Relaxed point defects in TaNb3C4 (Cmmm)

Each is one defect in a periodic cell, named by the atoms that it adds and removes. Nearby atoms may have rearranged, and its site needn't be the most stable one. Unless it was free, the lattice is the bulk crystal's, which may come from another functional.

Cr in place of one Ta atom (C36CrNb27Ta8, net moment 1.4 μB), relaxed in PBEsol:
72
Lattice="0 8.8931 -3.1457 0 0 -9.4372 -9.4335 4.4465 0" pbc="T T T"
Nb -1.559 6.688 -11.024
C -7.848 8.893 -11.008
C -4.726 8.894 -11.012
C -1.529 8.894 -11.04
Nb -7.873 11.136 -11.025
Ta -0.001 8.885 -9.455
C -3.141 2.23 -9.437
C 0 2.172 -9.437
Nb -6.313 4.447 -9.438
Ta -3.141 4.45 -9.439
Nb 0 4.468 -9.441
C -6.293 6.677 -9.438
C -3.141 6.661 -9.441
C 0 6.679 -9.44
Ta -6.291 8.896 -9.436
Nb -3.155 8.89 -9.426
C -6.293 11.107 -9.442
Nb -4.716 2.227 -7.864
Nb -1.559 2.207 -7.878
C -7.904 4.448 -7.894
C -4.707 4.446 -7.867
C -1.585 4.441 -7.865
Nb -7.874 6.654 -7.877
Nb -4.721 6.662 -7.863
Nb -1.576 6.669 -7.864
C -7.85 8.888 -7.866
C -4.726 8.891 -7.865
C -1.552 8.893 -7.864
Nb -7.861 11.115 -7.864
C -3.139 2.23 -6.296
C 0 2.207 -6.294
Nb -6.28 4.444 -6.279
Ta -3.144 4.446 -6.288
Nb 0 4.447 -6.291
C -6.294 6.677 -6.294
C -3.139 6.662 -6.289
C 0 6.686 -6.289
Ta -6.29 8.894 -6.295
Nb -3.154 8.895 -6.304
C -6.295 11.11 -6.287
Nb -4.717 2.223 -4.719
Nb -1.573 2.225 -4.719
C -7.881 4.446 -4.719
C -4.708 4.449 -4.718
C -1.583 4.452 -4.717
Nb -7.858 6.671 -4.719
Nb -4.713 6.678 -4.72
Nb -1.559 6.685 -4.706
C -7.849 8.899 -4.718
C -4.726 8.894 -4.716
C -1.529 8.892 -4.689
Nb -7.874 11.133 -4.705
Nb -4.717 11.113 -4.719
Nb -6.279 4.449 -3.157
C -3.14 2.232 -3.141
C 0 2.214 -3.143
Ta -3.143 4.443 -3.147
Nb 0 4.425 -3.142
Ta -9.432 4.455 -3.128
C -6.293 6.678 -3.142
C -3.141 6.663 -3.145
C 0 6.721 -3.146
Ta -6.292 8.889 -3.144
Nb -3.121 8.892 -3.145
C -6.292 11.11 -3.145
Nb -1.561 2.204 -1.558
C -4.708 4.445 -1.571
C -1.585 4.446 -1.575
Nb -7.875 6.651 -1.559
Nb -4.717 6.67 -1.573
C -7.904 4.445 -1.543
Cr 0 0 0

Cr in place of one Nb atom (C36CrNb26Ta9, net moment 1.4 μB), relaxed in PBEsol:
72
Lattice="0 8.8931 -3.1457 0 0 -9.4372 -9.4335 4.4465 0" pbc="T T T"
Nb -1.571 6.667 -11.009
C -7.847 8.895 -11.007
C -4.735 8.89 -11.007
C -1.556 8.896 -11.01
Nb -7.859 11.096 -11.008
Nb -4.718 11.111 -11.008
C -3.138 2.233 -9.436
Ta -3.145 4.444 -9.437
Ta -9.422 4.459 -9.426
Nb -6.299 4.458 -9.426
C -9.395 6.661 -9.4
C -6.328 6.678 -9.399
C -3.151 6.659 -9.436
Nb -9.425 8.881 -9.425
Ta -6.3 8.879 -9.424
Nb -3.145 8.893 -9.437
C -9.432 11.127 -9.44
C -6.291 11.105 -9.434
Nb -1.552 2.224 -7.863
C -4.705 4.449 -7.864
C -1.584 4.445 -7.865
C -7.874 4.498 -7.864
Cr -7.861 6.67 -7.864
Nb -4.737 6.669 -7.865
Nb -1.571 6.675 -7.866
C -7.849 8.841 -7.864
C -4.733 8.89 -7.865
C -1.554 8.896 -7.868
Nb -7.863 11.136 -7.866
C -3.138 2.234 -6.293
Ta -3.144 4.449 -6.292
Ta -9.423 4.461 -6.304
Nb -6.297 4.459 -6.304
C -9.395 6.662 -6.329
C -6.327 6.679 -6.329
C -3.151 6.66 -6.293
Nb -9.424 8.882 -6.303
Ta -6.301 8.881 -6.302
Nb -3.147 8.887 -6.29
Ta -0.003 8.892 -6.29
C -9.432 11.122 -6.292
C -6.292 11.1 -6.294
Nb -4.718 2.226 -4.719
Nb -1.578 2.221 -4.712
C -7.876 4.445 -4.722
C -4.706 4.448 -4.722
C -1.583 4.444 -4.722
Nb -7.863 6.661 -4.733
Nb -4.713 6.667 -4.71
Nb -1.571 6.671 -4.717
C -7.847 8.887 -4.721
C -4.735 8.889 -4.722
C -1.554 8.897 -4.716
Nb -7.861 11.116 -4.719
Nb -4.718 11.115 -4.72
C -3.136 2.232 -3.146
Nb -6.288 4.443 -3.145
Ta -3.145 4.447 -3.146
Nb -0.001 4.45 -3.147
C -9.429 6.661 -3.145
C -6.294 6.679 -3.146
C -3.153 6.661 -3.145
Ta -6.286 8.894 -3.148
Nb -3.142 8.899 -3.147
C -9.431 11.133 -3.143
C -6.291 11.111 -3.146
Nb -1.576 2.226 -1.581
C -4.706 4.45 -1.57
C -1.584 4.445 -1.569
C -7.875 4.452 -1.57
Nb -7.86 6.679 -1.559
Nb -4.711 6.672 -1.579

Cr in place of one C atom (C35CrNb27Ta9), relaxed in PBEsol:
72
Lattice="0 8.8931 -3.1457 0 0 -9.4372 -9.4335 4.4465 0" pbc="T T T"
Nb -4.697 6.669 -11.009
Nb -1.591 6.671 -11.02
C -7.831 8.91 -11.027
C -4.732 8.891 -11.009
C -1.576 8.873 -10.995
Nb -7.842 11.123 -11.006
Nb -4.735 11.114 -11.008
C -3.181 2.229 -9.435
Ta -3.119 4.427 -9.44
Nb -6.305 4.461 -9.435
C -6.253 6.673 -9.439
C -3.142 6.656 -9.433
C -0.004 6.727 -9.433
Cr -9.428 6.758 -9.445
Ta -6.32 8.872 -9.432
Nb -3.164 8.889 -9.44
Nb -9.432 9.064 -9.431
C -6.289 11.1 -9.439
C -7.859 4.426 -7.852
C -4.7 4.446 -7.871
Nb -4.707 6.667 -7.866
C -4.734 8.892 -7.868
C -1.558 8.893 -7.865
Nb -7.845 11.131 -7.859
Nb -4.746 11.115 -7.865
Nb -1.65 2.212 -7.797
C -1.602 4.469 -7.848
Nb -7.782 6.651 -7.794
Nb -1.581 6.681 -7.846
C -7.836 8.914 -7.846
C -3.164 2.231 -6.277
C -0.001 2.217 -6.268
Nb -6.28 4.44 -6.28
Ta -9.428 4.476 -6.31
Ta -3.148 4.452 -6.287
C -6.27 6.678 -6.275
C -3.142 6.658 -6.295
C -0.001 6.677 -6.291
Nb -9.432 8.872 -6.318
Ta -6.286 8.9 -6.3
Nb -3.152 8.882 -6.284
C -6.292 11.104 -6.286
Nb -1.566 2.221 -4.717
C -7.882 4.447 -4.715
C -4.7 4.444 -4.719
C -1.578 4.443 -4.719
Nb -7.867 6.667 -4.72
Nb -4.687 6.668 -4.718
Nb -1.583 6.66 -4.721
C -7.852 8.89 -4.716
C -4.731 8.888 -4.716
C -1.568 8.867 -4.735
Nb -7.859 11.109 -4.732
Nb -4.728 11.111 -4.717
C -3.165 2.228 -3.163
Nb -6.28 4.433 -3.158
Ta -3.15 4.449 -3.151
C -9.432 6.65 -3.169
C -6.266 6.674 -3.164
Nb -3.123 8.905 -3.154
Ta -0.001 0.015 -3.128
Nb -0.007 4.417 -3.113
C -3.144 6.66 -3.145
Ta -0.006 8.799 -3.147
Ta -6.278 8.894 -3.14
C -9.43 11.102 -3.148
C -6.292 11.106 -3.15
Nb -1.656 2.207 -1.644
C -7.858 4.418 -1.587
C -4.705 4.442 -1.566
C -1.603 4.464 -1.586
Nb -7.773 6.644 -1.649
